Relaxed point defects in TiIn3Rh4 (Im-3m)

Each is one defect in a periodic cell, named by the atoms that it adds and removes. Nearby atoms may have rearranged, and its site needn't be the most stable one. Unless it was free, the lattice is the bulk crystal's, which may come from another functional.

One Ti vacancy (In24Rh32Ti7), relaxed in r2SCAN:
63
Lattice="6.3481 6.3481 -6.3481 6.3481 6.3481 6.3481 6.3481 -6.3481 6.3481" pbc="T T T"
Rh 4.68 4.68 -4.68
In 6.348 6.348 -3.286
Ti 3.174 3.174 -3.174
In 6.348 3.158 -3.158
Rh 1.668 1.668 -1.668
Rh 4.764 1.567 -1.567
Rh 7.932 1.567 -1.567
Rh 4.781 4.781 -1.584
Rh 7.915 4.781 -1.584
Rh 7.915 7.915 -1.584
In 3.062 0 0
Ti 6.348 0 0
In 9.634 0 0
In 3.191 3.191 0
In 6.348 3.174 0
In 9.506 3.191 0
Ti 6.348 6.348 0
In 9.522 6.348 0
In 9.506 9.506 0
Rh 4.764 -1.567 1.567
Rh 7.932 -1.567 1.567
Rh 4.764 1.567 1.567
Rh 7.932 1.567 1.567
Rh 4.781 4.781 1.584
Rh 7.915 4.781 1.584
Rh 11.129 4.764 1.567
Rh 7.915 7.915 1.584
Rh 11.129 7.932 1.567
Rh 1.668 -1.668 1.668
Rh 1.668 1.668 1.668
Rh 11.028 1.668 1.668
Ti 3.174 -3.174 3.174
In 6.348 -3.158 3.158
In 3.191 0 3.191
In 6.348 0 3.174
In 9.506 0 3.191
Ti 3.174 3.174 3.174
In 6.348 3.158 3.158
Ti 9.522 3.174 3.174
In 12.696 3.191 3.191
In 9.539 6.348 3.158
In 12.696 6.348 3.174
In 6.348 6.348 3.286
Rh 4.68 -4.68 4.68
Rh 4.68 4.68 4.68
Rh 8.016 4.68 4.68
Rh 4.781 -1.584 4.781
Rh 7.915 -1.584 4.781
Rh 4.781 1.584 4.781
Rh 7.915 1.584 4.781
Rh 11.129 1.567 4.764
Rh 11.112 4.781 4.781
Rh 14.28 4.781 4.781
In 6.348 -3.286 6.348
Ti 6.348 0 6.348
In 9.522 0 6.348
In 9.539 3.158 6.348
In 12.696 3.174 6.348
In 6.348 3.286 6.348
Rh 7.915 -1.584 7.915
Rh 7.915 1.584 7.915
Rh 11.129 1.567 7.932
In 9.506 0 9.506

One Rh vacancy (In24Rh31Ti8), relaxed in r2SCAN:
63
Lattice="6.3481 6.3481 -6.3481 6.3481 6.3481 6.3481 6.3481 -6.3481 6.3481" pbc="T T T"
Rh 4.759 4.759 -4.75
Ti 3.169 3.169 -3.16
In 6.342 3.174 -3.169
In 6.405 6.405 -3.248
Rh 4.743 1.587 -1.569
Rh 7.931 1.591 -1.587
Rh 4.761 4.761 -1.587
Rh 7.935 4.78 -1.605
Rh 7.953 7.953 -1.546
Ti 6.334 0.005 0.005
In 6.348 3.18 -0.005
In 9.522 3.179 -0.006
In 9.529 6.343 0
Ti 6.353 6.353 -0.014
In 9.528 9.528 0.012
In 3.101 0.057 0.057
In 3.117 3.117 0.073
Rh 4.743 -1.569 1.587
Rh 7.931 -1.587 1.591
Rh 4.802 1.605 1.605
Rh 7.935 1.587 1.587
Rh 11.068 1.569 1.569
Rh 11.128 4.743 1.587
Rh 4.763 4.763 1.576
Rh 7.939 4.761 1.583
Rh 7.935 7.935 1.587
Rh 11.109 7.931 1.591
In 3.117 0.073 3.117
In 12.77 3.117 3.117
Ti 3.169 -3.16 3.169
In 6.342 -3.169 3.174
In 6.348 -0.005 3.18
In 9.522 -0.006 3.179
Ti 3.176 3.176 3.176
In 6.36 3.18 3.18
Ti 9.537 3.169 3.169
In 6.342 6.342 3.162
In 9.527 6.342 3.174
In 12.691 6.348 3.18
Rh 11.128 1.587 4.743
Rh 7.917 7.917 4.72
Rh 4.759 -4.75 4.759
Rh 4.761 -1.587 4.761
Rh 7.935 -1.605 4.78
Rh 4.763 1.576 4.763
Rh 7.939 1.583 4.761
Rh 4.761 4.761 4.761
Rh 7.946 4.759 4.759
Rh 11.109 4.761 4.761
Rh 14.272 4.763 4.763
In 9.529 0 6.343
In 6.342 3.162 6.342
In 9.527 3.174 6.342
In 12.691 3.18 6.348
Ti 6.346 6.346 6.346
In 15.858 6.342 6.342
In 6.405 -3.248 6.405
Ti 6.353 -0.014 6.353
Rh 7.935 1.587 7.935
Rh 11.109 1.591 7.931
Rh 7.917 4.72 7.917
Rh 7.953 -1.546 7.953
In 9.528 0.012 9.528

One In vacancy (In23Rh32Ti8), relaxed in r2SCAN:
63
Lattice="6.3481 6.3481 -6.3481 6.3481 6.3481 6.3481 6.3481 -6.3481 6.3481" pbc="T T T"
Rh 7.926 4.774 -4.745
Ti 3.174 3.174 -3.174
In 6.348 3.174 -3.174
Rh 11.119 1.604 -1.574
Rh 11.119 4.745 -1.574
Rh 7.926 4.774 -1.604
Rh 7.97 7.956 -1.608
In 3.174 0 0
In 9.522 0 0
Ti 12.696 0.02 0.02
In 3.193 3.174 -0.001
In 6.348 3.174 -0.012
In 9.503 3.174 -0.001
In 9.522 6.348 0
Ti 12.696 6.328 0.02
In 9.541 9.522 0.001
In 12.696 9.522 0.012
In 12.696 3.174 0.115
Rh 11.119 -1.574 1.604
Rh 1.622 1.608 1.608
Rh 4.782 1.577 1.577
Rh 7.914 1.577 1.577
Rh 11.074 1.608 1.608
Rh 11.074 4.741 1.608
Rh 4.782 4.772 1.577
Rh 7.914 4.772 1.577
Rh 11.119 7.922 1.604
Rh 14.274 7.922 1.604
Ti 3.174 -3.174 3.174
In 6.348 -3.174 3.174
In 3.193 -0.001 3.174
In 6.348 -0.012 3.174
In 9.503 -0.001 3.174
In 12.696 0.115 3.174
In 6.348 3.174 3.174
Ti 9.613 3.174 3.174
Ti 15.78 3.174 3.174
In 12.696 6.233 3.174
In 9.503 6.349 3.174
Rh 11.119 -1.574 4.745
Rh 11.074 1.608 4.741
Rh 11.074 4.741 4.741
Rh 14.319 4.741 4.741
Rh 11.119 7.922 4.745
Rh 14.274 7.922 4.745
Rh 7.926 -4.745 4.774
Rh 7.926 -1.604 4.774
Rh 4.782 1.577 4.772
Rh 7.914 1.577 4.772
Rh 4.782 4.772 4.772
Rh 7.914 4.772 4.772
In 12.696 3.174 6.233
In 9.522 0 6.348
Ti 12.696 0.02 6.328
In 9.503 3.174 6.349
Ti 12.696 6.328 6.328
Rh 11.119 1.604 7.922
Rh 14.274 1.604 7.922
Rh 11.119 4.745 7.922
Rh 14.274 4.745 7.922
Rh 7.97 -1.608 7.956
In 9.541 0.001 9.522
In 12.696 0.012 9.522
